Relaxed structures from a DFT study of the reaction O-H* + BCl3 → O-BCl2* + HCl (first ligand exchange) on hydroxylated α-Al2O3(0001), with 15.3 bridging OH per nm²

They can include metastable forms and reference structures, such as a clean host or a free molecule. Learned potentials proposed many of the starting structures, and made any amorphous part.

A slab (Al49BCl3H21O84), relaxed in r2SCAN+rVV10 with the first 35 atoms held:
158
Lattice="12.5758 0 0 -6.2879 10.891 0 0 0 22.5" pbc="T T F"
Al 0.001 0 6
Al 8.085 1.556 6
Al 3.594 3.112 6
Al -0.897 4.668 6
Al 7.187 6.224 6
Al 2.696 7.78 6
Al -1.796 9.335 6
O 11.002 0.59 6.137
O 1.299 1.069 6.137
O 3.871 1.453 6.137
O 6.511 2.146 6.137
O 9.383 2.625 6.137
O -0.621 3.009 6.137
O 2.019 3.702 6.137
O 4.892 4.181 6.137
O 7.464 4.565 6.137
O -2.472 5.258 6.137
O 0.401 5.737 6.137
O 2.972 6.121 6.137
O 5.612 6.814 6.137
O -4.091 7.293 6.137
O -1.519 7.677 6.137
O 1.121 8.369 6.137
O 3.994 8.848 6.137
O 6.565 9.233 6.137
O -3.37 9.925 6.137
O -0.498 10.404 6.137
O 2.074 10.789 6.137
Al 5.391 1.038 7.002
Al 0.899 2.594 7.002
Al 8.984 4.149 7.002
Al 4.492 5.705 7.002
Al 0.001 7.261 7.002
Al -4.491 8.817 7.002
Al 3.594 10.373 7.002
Al 2.694 0.518 7.284
Al 10.78 2.072 7.281
Al 6.292 3.63 7.281
Al 1.798 5.187 7.279
Al -2.696 6.743 7.277
Al 5.391 8.299 7.283
Al 0.9 9.856 7.279
O 4.276 0.07 8.28
O 6.79 0.557 8.274
O 9.601 0.929 8.276
O -0.212 1.622 8.28
O 2.297 2.126 8.293
O 5.111 2.495 8.287
O 7.871 3.173 8.278
O 10.38 3.668 8.271
O 0.622 4.047 8.289
O 3.38 4.727 8.287
O 5.887 5.219 8.285
O 8.697 5.598 8.275
O -1.123 6.292 8.266
O 1.399 6.782 8.274
O 4.206 7.151 8.28
O 6.971 7.844 8.277
O -3.093 8.341 8.275
O -0.287 8.714 8.277
O 2.479 9.399 8.277
O 4.994 9.892 8.278
O -4.774 10.271 8.278
Al -0.913 4.668 9.137
Al 7.19 6.223 9.15
Al 0.003 -0.001 9.157
Al 8.092 1.548 9.151
Al 3.605 3.11 9.155
Al 2.695 7.781 9.152
Al -1.804 9.34 9.153
Al 5.397 1.031 9.614
Al 0.899 2.593 9.62
Al 8.976 4.141 9.612
Al 4.499 5.706 9.616
Al -0.018 7.288 9.591
Al -4.493 8.816 9.613
Al 3.599 10.365 9.616
O 0.166 5.647 10.413
O 8.368 0.108 10.461
O 11.194 0.474 10.465
O 1.12 0.97 10.47
O 3.863 1.676 10.453
O 6.711 2.026 10.453
O 9.207 2.511 10.462
O -0.623 3.234 10.454
O 2.234 3.626 10.522
O 4.689 4.091 10.529
O 7.46 4.781 10.461
O -2.299 5.137 10.464
O 2.967 6.309 10.462
O 5.808 6.702 10.455
O 8.303 7.182 10.458
O -1.527 7.9 10.457
O 1.312 8.241 10.461
O 3.811 8.725 10.46
O 6.57 9.458 10.464
O -3.185 9.813 10.464
O -0.677 10.292 10.464
Al 1.691 5.23 11.261
Al 2.697 0.507 11.404
Al 10.787 2.065 11.391
Al 6.323 3.61 11.398
Al -2.697 6.736 11.389
Al 5.404 8.299 11.401
Al 0.912 9.835 11.392
Al 12.56 0.017 11.735
Al 8.076 1.559 11.724
Al 3.613 3.075 11.737
Al -0.935 4.674 11.718
Al 7.169 6.243 11.716
Al 2.706 7.78 11.738
Al -1.812 9.347 11.723
O 5.171 2.599 12.51
O 0.66 4.23 12.495
O 1.609 6.592 12.539
O 4.25 7.326 12.53
O 6.949 0.425 12.605
O 9.617 1.092 12.565
O -0.414 1.546 12.621
O 2.453 2.011 12.603
H 0.342 2.157 12.645
O 7.681 3.086 12.618
O -2.034 3.548 12.615
O 6.029 5.104 12.589
O 8.703 5.759 12.563
O -1.317 6.202 12.609
H -0.587 6.842 12.632
O 6.776 7.759 12.619
O -2.945 8.217 12.599
O -0.27 8.854 12.565
O 2.271 9.293 12.626
O 5.138 9.783 12.596
O -4.762 10.44 12.574
O -2.215 10.865 12.617
H 4.824 0.59 12.652
H 8.434 3.699 12.66
H 7.532 8.369 12.659
H 3.032 9.898 12.672
H 4.314 5.089 12.852
O 3.494 4.566 13.102
H 0.803 4.449 13.425
H 7.317 0.16 13.451
H 9.783 1.326 13.478
H 2.758 1.804 13.495
H 5.322 2.658 13.457
H -1.66 3.275 13.456
H 6.325 4.89 13.479
H 8.857 5.99 13.479
H 1.687 6.381 13.476
H 4.444 7.295 13.47
H -2.594 7.953 13.452
H -0.108 9.11 13.473
H 5.442 9.491 13.458
H -4.59 10.672 13.487
B 3.442 4.53 14.571
Cl 1.736 4.995 15.238
Cl 3.851 2.842 15.287
Cl 4.651 5.756 15.298

A slab (Al49BCl3H21O84), relaxed in r2SCAN+rVV10 with the first 35 atoms held:
158
Lattice="12.5758 0 0 -6.2879 10.891 0 0 0 22.5" pbc="T T F"
Al 0.001 0 6
Al 8.085 1.556 6
Al 3.594 3.112 6
Al -0.897 4.668 6
Al 7.187 6.224 6
Al 2.696 7.78 6
Al -1.796 9.335 6
O 11.002 0.59 6.137
O 1.299 1.069 6.137
O 3.871 1.453 6.137
O 6.511 2.146 6.137
O 9.383 2.625 6.137
O -0.621 3.009 6.137
O 2.019 3.702 6.137
O 4.892 4.181 6.137
O 7.464 4.565 6.137
O -2.472 5.258 6.137
O 0.401 5.737 6.137
O 2.972 6.121 6.137
O 5.612 6.814 6.137
O -4.091 7.293 6.137
O -1.519 7.677 6.137
O 1.121 8.369 6.137
O 3.994 8.848 6.137
O 6.565 9.233 6.137
O -3.37 9.925 6.137
O -0.498 10.404 6.137
O 2.074 10.789 6.137
Al 5.391 1.038 7.002
Al 0.899 2.594 7.002
Al 8.984 4.149 7.002
Al 4.492 5.705 7.002
Al 0.001 7.261 7.002
Al -4.491 8.817 7.002
Al 3.594 10.373 7.002
Al 2.695 0.518 7.283
Al 10.78 2.073 7.281
Al 6.292 3.63 7.281
Al 1.798 5.187 7.279
Al -2.696 6.743 7.278
Al 5.391 8.299 7.282
Al 0.9 9.856 7.278
O 4.276 0.069 8.28
O 6.789 0.557 8.274
O 9.6 0.93 8.276
O -0.212 1.623 8.28
O 2.297 2.126 8.292
O 5.11 2.495 8.286
O 7.871 3.174 8.279
O 10.38 3.668 8.272
O 0.622 4.047 8.291
O 3.38 4.727 8.287
O 5.887 5.22 8.285
O 8.697 5.598 8.277
O -1.122 6.291 8.269
O 1.399 6.782 8.274
O 4.206 7.151 8.278
O 6.97 7.844 8.278
O -3.094 8.339 8.274
O -0.287 8.714 8.276
O 2.479 9.399 8.274
O 4.994 9.893 8.277
O -4.774 10.27 8.277
Al -0.913 4.667 9.142
Al 2.695 7.783 9.146
Al 0.004 0 9.155
Al 8.091 1.548 9.151
Al 3.604 3.111 9.155
Al 7.19 6.222 9.153
Al -1.804 9.338 9.153
Al 5.397 1.03 9.613
Al 0.899 2.594 9.621
Al 8.974 4.141 9.614
Al 4.498 5.706 9.615
Al -0.018 7.286 9.592
Al -4.494 8.814 9.613
Al 3.598 10.367 9.614
O 0.169 5.647 10.424
O 8.367 0.109 10.46
O 11.192 0.475 10.465
O 1.119 0.966 10.467
O 3.864 1.675 10.451
O 6.709 2.026 10.453
O 9.206 2.512 10.463
O -0.622 3.235 10.457
O 2.236 3.628 10.523
O 4.689 4.091 10.527
O 7.457 4.78 10.465
O -2.298 5.137 10.466
O 2.968 6.31 10.46
O 5.805 6.699 10.459
O 8.3 7.181 10.461
O -1.527 7.9 10.458
O 1.312 8.243 10.457
O 3.812 8.727 10.453
O 6.568 9.457 10.462
O -3.184 9.81 10.462
O -0.677 10.291 10.464
Al 1.697 5.233 11.273
Al 2.699 0.5 11.399
Al 10.786 2.066 11.392
Al 6.316 3.609 11.397
Al -2.699 6.737 11.391
Al 5.404 8.298 11.397
Al 0.913 9.837 11.392
Al 12.558 0.016 11.732
Al 8.075 1.561 11.725
Al 3.618 3.071 11.734
Al -0.936 4.678 11.725
Al 7.163 6.239 11.726
Al 2.703 7.783 11.723
Al -1.808 9.347 11.724
O 5.165 2.589 12.519
O 0.66 4.24 12.5
O 1.607 6.6 12.549
O 4.249 7.319 12.522
O 6.952 0.424 12.602
O 9.616 1.093 12.565
O -0.413 1.545 12.62
O 2.448 2.004 12.575
H 0.344 2.152 12.633
O 7.676 3.088 12.616
O -2.034 3.548 12.617
O 6.022 5.106 12.604
O 8.702 5.759 12.564
O -1.322 6.204 12.614
H -0.584 6.835 12.643
O 6.775 7.762 12.62
O -2.946 8.22 12.599
O -0.267 8.854 12.563
O 2.276 9.293 12.621
O 5.136 9.781 12.598
O -4.764 10.436 12.568
O -2.217 10.864 12.617
H 4.812 0.6 12.659
H 8.427 3.704 12.658
H 7.534 8.368 12.652
H 3.034 9.901 12.666
H 4.298 5.096 12.858
O 3.481 4.56 13.099
H 0.828 4.334 13.443
H 7.313 0.161 13.452
H 9.781 1.321 13.479
H 2.64 1.818 13.498
H 5.336 2.748 13.455
H -1.667 3.274 13.461
H 6.314 4.836 13.483
H 8.861 5.979 13.481
H 1.831 6.437 13.473
H 4.367 7.396 13.47
H -2.597 7.953 13.452
H -0.097 9.096 13.473
H 5.456 9.491 13.455
H -4.579 10.636 13.485
B 3.414 4.533 14.569
Cl 1.991 3.514 15.194
Cl 4.994 3.844 15.334
Cl 3.194 6.271 15.259

A slab (Al49BCl3H21O84), relaxed in r2SCAN+rVV10 with the first 35 atoms held:
158
Lattice="12.5758 0 0 -6.2879 10.891 0 0 0 22.5" pbc="T T F"
Al 0.001 0 6
Al 8.085 1.556 6
Al 3.594 3.112 6
Al -0.897 4.668 6
Al 7.187 6.224 6
Al 2.696 7.78 6
Al -1.796 9.335 6
O 11.002 0.59 6.137
O 1.299 1.069 6.137
O 3.871 1.453 6.137
O 6.511 2.146 6.137
O 9.383 2.625 6.137
O -0.621 3.009 6.137
O 2.019 3.702 6.137
O 4.892 4.181 6.137
O 7.464 4.565 6.137
O -2.472 5.258 6.137
O 0.401 5.737 6.137
O 2.972 6.121 6.137
O 5.612 6.814 6.137
O -4.091 7.293 6.137
O -1.519 7.677 6.137
O 1.121 8.369 6.137
O 3.994 8.848 6.137
O 6.565 9.233 6.137
O -3.37 9.925 6.137
O -0.498 10.404 6.137
O 2.074 10.789 6.137
Al 5.391 1.038 7.002
Al 0.899 2.594 7.002
Al 8.984 4.149 7.002
Al 4.492 5.705 7.002
Al 0.001 7.261 7.002
Al -4.491 8.817 7.002
Al 3.594 10.373 7.002
Al 2.696 0.52 7.279
Al 10.779 2.072 7.284
Al 6.289 3.628 7.281
Al 1.8 5.187 7.281
Al -2.694 6.744 7.278
Al 5.387 8.3 7.279
Al 0.9 9.855 7.283
O 4.276 0.065 8.277
O 6.79 0.559 8.278
O 9.599 0.937 8.277
O -0.214 1.625 8.282
O 2.298 2.113 8.278
O 5.109 2.487 8.278
O 7.873 3.178 8.28
O 10.381 3.681 8.291
O 0.621 4.05 8.29
O 3.379 4.726 8.278
O 5.887 5.221 8.273
O 8.706 5.602 8.286
O -1.111 6.283 8.287
O 1.395 6.774 8.285
O 4.204 7.151 8.276
O 6.962 7.848 8.265
O -3.091 8.34 8.272
O -0.285 8.707 8.278
O 2.479 9.4 8.274
O 4.991 9.897 8.274
O -4.778 10.272 8.278
Al 3.599 3.105 9.148
Al -0.888 4.665 9.149
Al 7.169 6.224 9.134
Al -1.795 9.339 9.149
Al 12.567 0.002 9.159
Al 8.09 1.554 9.157
Al 2.698 7.78 9.155
Al 5.4 1.031 9.616
Al 0.904 2.585 9.616
Al 8.981 4.147 9.616
Al 4.483 5.699 9.616
Al 0.013 7.263 9.614
Al -4.511 8.846 9.591
Al 3.593 10.368 9.615
O 8.261 7.202 10.403
O 3.81 8.733 10.45
O 8.366 0.126 10.46
O 11.188 0.477 10.464
O 1.12 0.96 10.472
O 3.877 1.664 10.463
O 6.701 2.036 10.467
O 9.204 2.526 10.47
O -0.631 3.23 10.452
O 2.216 3.581 10.468
O 4.705 4.069 10.474
O 7.464 4.792 10.453
O -2.257 5.182 10.516
O 0.195 5.646 10.533
O 2.96 6.317 10.463
O 5.791 6.691 10.461
O -1.519 7.867 10.461
O 1.32 8.252 10.452
O 6.558 9.458 10.458
O -3.177 9.799 10.46
O -0.676 10.282 10.459
Al -2.792 6.791 11.256
Al 2.706 0.498 11.389
Al 10.779 2.056 11.403
Al 6.298 3.636 11.398
Al 1.816 5.168 11.401
Al 5.384 8.286 11.412
Al 0.925 9.846 11.396
Al 12.555 -0.001 11.737
Al 8.064 1.576 11.735
Al 3.601 3.104 11.714
Al -0.893 4.627 11.723
Al 7.173 6.243 11.709
Al 2.707 7.786 11.725
Al -1.779 9.339 11.733
O 0.655 4.154 12.529
O 8.762 5.787 12.49
O -2.876 8.154 12.534
O -0.238 8.876 12.529
O 6.936 0.444 12.599
O 9.606 1.109 12.572
O -0.423 1.527 12.621
O 2.484 1.981 12.634
O 5.136 2.653 12.569
O 7.667 3.108 12.623
O -2.045 3.567 12.601
O 3.212 4.645 12.614
O 6.056 5.136 12.603
O 1.542 6.661 12.589
O 4.228 7.367 12.599
O 6.798 7.767 12.59
H 7.518 8.416 12.611
O 2.288 9.31 12.606
O 5.121 9.769 12.582
O -4.755 10.416 12.565
O -2.21 10.852 12.625
H 4.848 0.554 12.662
H 0.328 2.141 12.659
H 8.424 3.716 12.651
H 4.432 6.425 12.695
H 3.055 9.903 12.662
H -0.205 6.672 12.838
O -1.005 6.13 13.101
H 2.907 1.638 13.426
H 8.894 6.013 13.419
H 7.26 0.147 13.453
H 9.786 1.319 13.488
H 5.338 2.869 13.479
H -1.743 3.352 13.491
H 0.667 4.243 13.488
H 2.875 4.489 13.497
H 6.385 4.899 13.473
H 1.782 6.581 13.517
H -2.813 7.948 13.472
H -0.046 8.884 13.469
H 5.335 9.423 13.452
H -4.611 10.65 13.482
B -1.052 6.105 14.568
Cl -2.75 6.556 15.245
Cl -0.624 4.412 15.29
Cl 0.164 7.325 15.292

A slab (Al49BCl3H21O84), relaxed in r2SCAN+rVV10 with the first 35 atoms held:
158
Lattice="12.5758 0 0 -6.2879 10.891 0 0 0 22.5" pbc="T T F"
Al 0.001 0 6
Al 8.085 1.556 6
Al 3.594 3.112 6
Al -0.897 4.668 6
Al 7.187 6.224 6
Al 2.696 7.78 6
Al -1.796 9.335 6
O 11.002 0.59 6.137
O 1.299 1.069 6.137
O 3.871 1.453 6.137
O 6.511 2.146 6.137
O 9.383 2.625 6.137
O -0.621 3.009 6.137
O 2.019 3.702 6.137
O 4.892 4.181 6.137
O 7.464 4.565 6.137
O -2.472 5.258 6.137
O 0.401 5.737 6.137
O 2.972 6.121 6.137
O 5.612 6.814 6.137
O -4.091 7.293 6.137
O -1.519 7.677 6.137
O 1.121 8.369 6.137
O 3.994 8.848 6.137
O 6.565 9.233 6.137
O -3.37 9.925 6.137
O -0.498 10.404 6.137
O 2.074 10.788 6.137
Al 5.39 1.038 7.002
Al 0.899 2.594 7.002
Al 8.984 4.149 7.002
Al 4.492 5.705 7.002
Al 0.001 7.261 7.002
Al -4.49 8.817 7.002
Al 3.594 10.373 7.002
Al 2.694 0.518 7.284
Al 10.78 2.072 7.281
Al 6.292 3.63 7.281
Al 1.798 5.188 7.279
Al -2.696 6.743 7.277
Al 5.391 8.299 7.283
Al 0.9 9.856 7.279
O 4.276 0.07 8.28
O 6.79 0.557 8.274
O 9.601 0.929 8.276
O -0.212 1.622 8.28
O 2.297 2.126 8.293
O 5.111 2.495 8.287
O 7.871 3.173 8.278
O 10.38 3.668 8.271
O 0.622 4.047 8.289
O 3.38 4.727 8.288
O 5.887 5.219 8.285
O 8.697 5.598 8.275
O -1.123 6.292 8.266
O 1.399 6.782 8.275
O 4.206 7.151 8.28
O 6.971 7.844 8.277
O -3.093 8.341 8.275
O -0.287 8.714 8.277
O 2.479 9.399 8.277
O 4.994 9.892 8.279
O -4.774 10.271 8.278
Al -0.913 4.668 9.137
Al 8.092 1.548 9.151
Al 3.605 3.11 9.156
Al 7.19 6.222 9.151
Al 2.695 7.782 9.152
Al -1.804 9.34 9.153
Al -6.285 10.89 9.157
Al 5.397 1.031 9.615
Al 0.898 2.593 9.62
Al 8.975 4.141 9.612
Al 4.499 5.706 9.616
Al -0.018 7.288 9.591
Al -4.493 8.816 9.613
Al 3.598 10.365 9.616
O 0.166 5.647 10.413
O 8.367 0.108 10.462
O 11.193 0.474 10.465
O 1.12 0.97 10.47
O 3.863 1.676 10.453
O 6.711 2.026 10.453
O 9.207 2.511 10.462
O -0.623 3.234 10.454
O 2.234 3.626 10.522
O 4.689 4.091 10.529
O 7.46 4.781 10.461
O -2.298 5.137 10.463
O 2.967 6.309 10.463
O 5.808 6.702 10.456
O 8.303 7.182 10.459
O -1.527 7.901 10.457
O 1.312 8.241 10.461
O 3.811 8.725 10.461
O 6.57 9.458 10.464
O -3.185 9.813 10.464
O -0.677 10.292 10.464
Al 1.691 5.23 11.262
Al 2.697 0.507 11.404
Al 10.787 2.065 11.392
Al 6.323 3.612 11.4
Al -2.696 6.736 11.389
Al 5.404 8.298 11.401
Al 0.912 9.835 11.393
Al 12.56 0.017 11.734
Al 8.076 1.559 11.724
Al 3.613 3.076 11.737
Al -0.935 4.674 11.718
Al 7.17 6.243 11.717
Al 2.706 7.78 11.738
Al -1.812 9.348 11.723
O 5.171 2.6 12.511
O 0.659 4.229 12.495
O 1.608 6.593 12.54
O 4.25 7.324 12.531
O 6.949 0.425 12.604
O 9.617 1.091 12.565
O -0.414 1.546 12.621
O 2.453 2.011 12.603
H 0.341 2.156 12.645
O 7.682 3.086 12.619
O -2.035 3.548 12.615
O 6.031 5.104 12.589
O 8.705 5.759 12.561
O -1.317 6.202 12.609
H -0.587 6.842 12.632
O 6.777 7.76 12.619
O -2.945 8.218 12.598
O -0.27 8.854 12.565
O 2.272 9.293 12.626
O 5.138 9.782 12.597
O -4.762 10.441 12.575
O -2.215 10.866 12.618
H 4.824 0.59 12.652
H 8.435 3.698 12.66
H 7.532 8.369 12.659
H 3.031 9.898 12.672
H 4.299 5.101 12.852
O 3.489 4.568 13.103
H 0.802 4.448 13.425
H 7.313 0.162 13.452
H 9.783 1.324 13.478
H 2.759 1.804 13.494
H 5.32 2.661 13.458
H -1.66 3.275 13.456
H 6.324 4.891 13.48
H 8.864 5.985 13.478
H 1.685 6.382 13.476
H 4.442 7.303 13.471
H -2.597 7.956 13.453
H -0.107 9.107 13.474
H 5.444 9.49 13.458
H -4.591 10.673 13.487
B 3.437 4.531 14.572
Cl 1.731 4.993 15.24
Cl 3.85 2.844 15.287
Cl 4.643 5.759 15.299

A slab (Al49BCl2H20O84), relaxed in r2SCAN+rVV10 with the first 35 atoms held:
156
Lattice="12.5758 0 0 -6.2879 10.891 0 0 0 22.5" pbc="T T F"
Al 0.001 0 6
Al 8.085 1.556 6
Al 3.594 3.112 6
Al -0.897 4.668 6
Al 7.187 6.224 6
Al 2.696 7.78 6
Al -1.796 9.335 6
O 11.002 0.59 6.137
O 1.299 1.069 6.137
O 3.871 1.453 6.137
O 6.511 2.146 6.137
O 9.383 2.625 6.137
O -0.621 3.009 6.137
O 2.019 3.702 6.137
O 4.892 4.181 6.137
O 7.464 4.565 6.137
O -2.472 5.258 6.137
O 0.401 5.737 6.137
O 2.972 6.121 6.137
O 5.612 6.814 6.137
O -4.091 7.293 6.137
O -1.519 7.677 6.137
O 1.121 8.369 6.137
O 3.994 8.848 6.137
O 6.565 9.233 6.137
O -3.37 9.925 6.137
O -0.498 10.404 6.137
O 2.074 10.789 6.137
Al 5.391 1.038 7.002
Al 0.899 2.594 7.002
Al 8.984 4.149 7.002
Al 4.492 5.705 7.002
Al 0.001 7.261 7.002
Al -4.491 8.817 7.002
Al 3.594 10.373 7.002
Al 2.696 0.519 7.279
Al 10.779 2.075 7.279
Al 6.289 3.631 7.281
Al 1.797 5.187 7.281
Al -2.695 6.742 7.281
Al 5.391 8.299 7.282
Al 0.899 9.856 7.281
O 4.278 0.065 8.279
O 6.789 0.56 8.277
O 9.598 0.934 8.277
O -0.215 1.621 8.278
O 2.299 2.113 8.273
O 5.107 2.489 8.277
O 7.869 3.178 8.279
O 10.382 3.671 8.273
O 0.616 4.047 8.279
O 3.374 4.737 8.288
O 5.888 5.226 8.275
O 8.699 5.601 8.276
O -1.11 6.289 8.283
O 1.401 6.785 8.284
O 4.2 7.152 8.289
O 6.969 7.845 8.277
O -3.09 8.339 8.276
O -0.279 8.712 8.282
O 2.474 9.401 8.283
O 4.991 9.894 8.276
O -4.774 10.268 8.277
Al 3.597 3.105 9.147
Al -0.899 4.663 9.148
Al 7.185 6.222 9.149
Al 8.088 1.557 9.151
Al 2.692 7.785 9.158
Al -1.794 9.335 9.15
Al -6.286 10.888 9.151
Al 5.393 1.038 9.612
Al 0.893 2.585 9.604
Al 8.98 4.152 9.61
Al 4.485 5.707 9.618
Al -0.001 7.265 9.614
Al -4.492 8.82 9.609
Al 3.593 10.378 9.612
O 2.21 3.572 10.45
O 8.361 0.128 10.457
O 11.188 0.482 10.464
O 1.114 0.963 10.462
O 3.875 1.674 10.463
O 6.697 2.037 10.467
O 9.201 2.525 10.465
O -0.621 3.239 10.453
O 4.707 4.075 10.463
O 7.462 4.79 10.46
O -2.283 5.15 10.457
O 0.231 5.647 10.481
O 2.942 6.342 10.506
O 5.799 6.702 10.457
O 8.298 7.189 10.457
O -1.519 7.904 10.463
O 1.301 8.245 10.499
O 3.808 8.739 10.453
O 6.566 9.459 10.457
O -3.183 9.815 10.463
O -0.678 10.299 10.468
Al 2.698 0.518 11.389
Al 10.786 2.082 11.388
Al 6.294 3.633 11.39
Al 1.806 5.13 11.36
Al -2.703 6.744 11.378
Al 5.404 8.302 11.385
Al 0.905 9.861 11.389
Al 12.556 0.024 11.724
Al 8.067 1.583 11.722
Al 3.586 3.125 11.72
Al -0.918 4.702 11.719
Al 7.162 6.246 11.721
Al 2.702 7.815 11.736
Al -1.817 9.356 11.719
O 0.636 4.244 12.529
O 4.252 7.324 12.525
O 6.942 0.448 12.612
O 9.609 1.111 12.566
O -0.417 1.55 12.621
O 2.445 2.006 12.599
H 0.343 2.156 12.641
O 5.118 2.657 12.57
O 7.664 3.103 12.625
O -2.034 3.568 12.606
H 8.414 3.722 12.649
O 3.16 4.656 12.598
O 6.035 5.114 12.602
H 3.901 5.284 12.635
O 8.704 5.765 12.557
O -1.34 6.224 12.605
H -0.636 6.887 12.65
O 6.775 7.772 12.617
O -2.952 8.231 12.598
H 7.532 8.38 12.643
O -0.278 8.88 12.593
O 2.285 9.351 12.591
O 5.135 9.787 12.593
H 3.036 9.966 12.635
O -4.765 10.44 12.562
O -2.216 10.877 12.626
H 4.82 0.607 12.651
O 1.643 6.755 12.873
H 7.343 0.171 13.44
H 2.802 1.739 13.448
H -1.655 3.3 13.447
H 6.406 4.846 13.445
H -2.592 7.955 13.444
H 5.466 9.502 13.448
H 9.778 1.354 13.476
H 5.286 2.904 13.479
H 0.794 4.432 13.457
H 8.887 5.997 13.467
H 4.387 7.496 13.457
H -0.169 9.227 13.479
H -4.595 10.665 13.476
B 1.668 6.751 14.181
Cl 0.55 5.774 15.199
Cl 2.778 7.713 15.216

A slab (Al49BCl2H20O84), relaxed in r2SCAN+rVV10 with the first 35 atoms held:
156
Lattice="12.5758 0 0 -6.2879 10.891 0 0 0 22.5" pbc="T T F"
Al 0.001 0 6
Al 8.085 1.556 6
Al 3.594 3.112 6
Al -0.897 4.668 6
Al 7.187 6.224 6
Al 2.696 7.78 6
Al -1.796 9.335 6
O 11.002 0.59 6.137
O 1.299 1.069 6.137
O 3.871 1.453 6.137
O 6.511 2.146 6.137
O 9.383 2.625 6.137
O -0.621 3.009 6.137
O 2.019 3.702 6.137
O 4.892 4.181 6.137
O 7.464 4.565 6.137
O -2.472 5.258 6.137
O 0.401 5.737 6.137
O 2.972 6.121 6.137
O 5.612 6.814 6.137
O -4.091 7.293 6.137
O -1.519 7.677 6.137
O 1.121 8.369 6.137
O 3.994 8.848 6.137
O 6.565 9.233 6.137
O -3.37 9.925 6.137
O -0.498 10.404 6.137
O 2.074 10.789 6.137
Al 5.391 1.038 7.002
Al 0.899 2.594 7.002
Al 8.984 4.149 7.002
Al 4.492 5.705 7.002
Al 0.001 7.261 7.002
Al -4.491 8.817 7.002
Al 3.594 10.373 7.002
Al 2.695 0.518 7.279
Al 10.779 2.074 7.28
Al 6.29 3.631 7.281
Al 1.797 5.188 7.28
Al -2.695 6.743 7.281
Al 5.39 8.299 7.284
Al 0.9 9.856 7.281
O 4.277 0.066 8.278
O 6.79 0.563 8.276
O 9.6 0.935 8.276
O -0.214 1.621 8.281
O 2.298 2.112 8.273
O 5.108 2.489 8.276
O 7.87 3.179 8.28
O 10.382 3.671 8.275
O 0.616 4.047 8.28
O 3.373 4.735 8.287
O 5.888 5.226 8.277
O 8.7 5.601 8.276
O -1.11 6.288 8.282
O 1.402 6.783 8.283
O 4.199 7.149 8.29
O 6.968 7.845 8.278
O -3.091 8.34 8.274
O -0.279 8.712 8.28
O 2.475 9.402 8.281
O 4.991 9.895 8.276
O -4.775 10.268 8.278
Al 3.597 3.105 9.14
Al -0.899 4.663 9.146
Al 7.184 6.223 9.148
Al -1.795 9.336 9.147
Al 8.09 1.557 9.153
Al 2.691 7.787 9.163
Al 6.288 10.885 9.158
Al 5.398 1.039 9.611
Al 0.89 2.581 9.603
Al 8.981 4.153 9.61
Al 4.485 5.708 9.622
Al 0.002 7.268 9.61
Al -4.495 8.822 9.61
Al 3.594 10.375 9.614
O 8.361 0.131 10.453
O 11.188 0.483 10.466
O 1.115 0.965 10.468
O 3.876 1.672 10.462
O 6.696 2.043 10.468
O 9.201 2.528 10.466
O -0.62 3.241 10.457
O 2.21 3.567 10.45
O 4.703 4.073 10.464
O 7.465 4.794 10.46
O -2.281 5.153 10.46
O 0.23 5.648 10.485
O 2.938 6.331 10.509
O 5.796 6.701 10.466
O 8.305 7.189 10.451
O -1.52 7.901 10.456
O 1.309 8.239 10.491
O 3.809 8.736 10.451
O 6.564 9.459 10.461
O -3.182 9.816 10.462
O -0.677 10.299 10.46
Al 1.8 5.123 11.342
Al 2.696 0.515 11.386
Al 10.785 2.08 11.388
Al 6.296 3.647 11.394
Al -2.698 6.751 11.378
Al 5.396 8.299 11.411
Al 0.913 9.857 11.381
Al 12.551 0.013 11.736
Al 8.062 1.584 11.726
Al 3.602 3.113 11.707
Al -0.928 4.704 11.717
Al 7.183 6.259 11.715
Al 2.717 7.807 11.747
Al -1.81 9.362 11.715
O 0.62 4.258 12.543
O 3.191 4.668 12.547
O -0.269 8.872 12.549
O 6.939 0.445 12.607
H 4.839 0.593 12.646
O 9.608 1.117 12.563
O -0.419 1.548 12.625
O 2.465 2.008 12.621
H 0.345 2.147 12.646
O 5.129 2.665 12.572
O 7.66 3.11 12.627
O -2.037 3.57 12.609
O 6.04 5.147 12.594
O 8.719 5.77 12.558
O -1.321 6.232 12.62
H -0.632 6.915 12.603
O 4.243 7.385 12.606
O 6.797 7.78 12.604
O -2.942 8.235 12.595
H 7.544 8.399 12.626
O 2.298 9.352 12.572
O 5.12 9.783 12.584
H 3.055 9.959 12.616
O -4.76 10.445 12.562
O -2.211 10.881 12.623
H 8.413 3.725 12.656
H 4.442 6.44 12.687
O 1.637 6.755 12.9
H 7.316 0.148 13.439
H 2.868 1.676 13.427
H -1.66 3.287 13.445
H -2.588 7.969 13.446
H 5.343 9.427 13.446
H 9.779 1.333 13.479
H 5.327 2.891 13.48
H 0.749 4.428 13.479
H 2.902 4.601 13.46
H 6.375 4.903 13.46
H 8.883 6.021 13.466
H -0.096 9.093 13.466
H -4.6 10.646 13.483
B 1.551 6.809 14.197
Cl 1.233 8.234 15.223
Cl 1.71 5.321 15.252
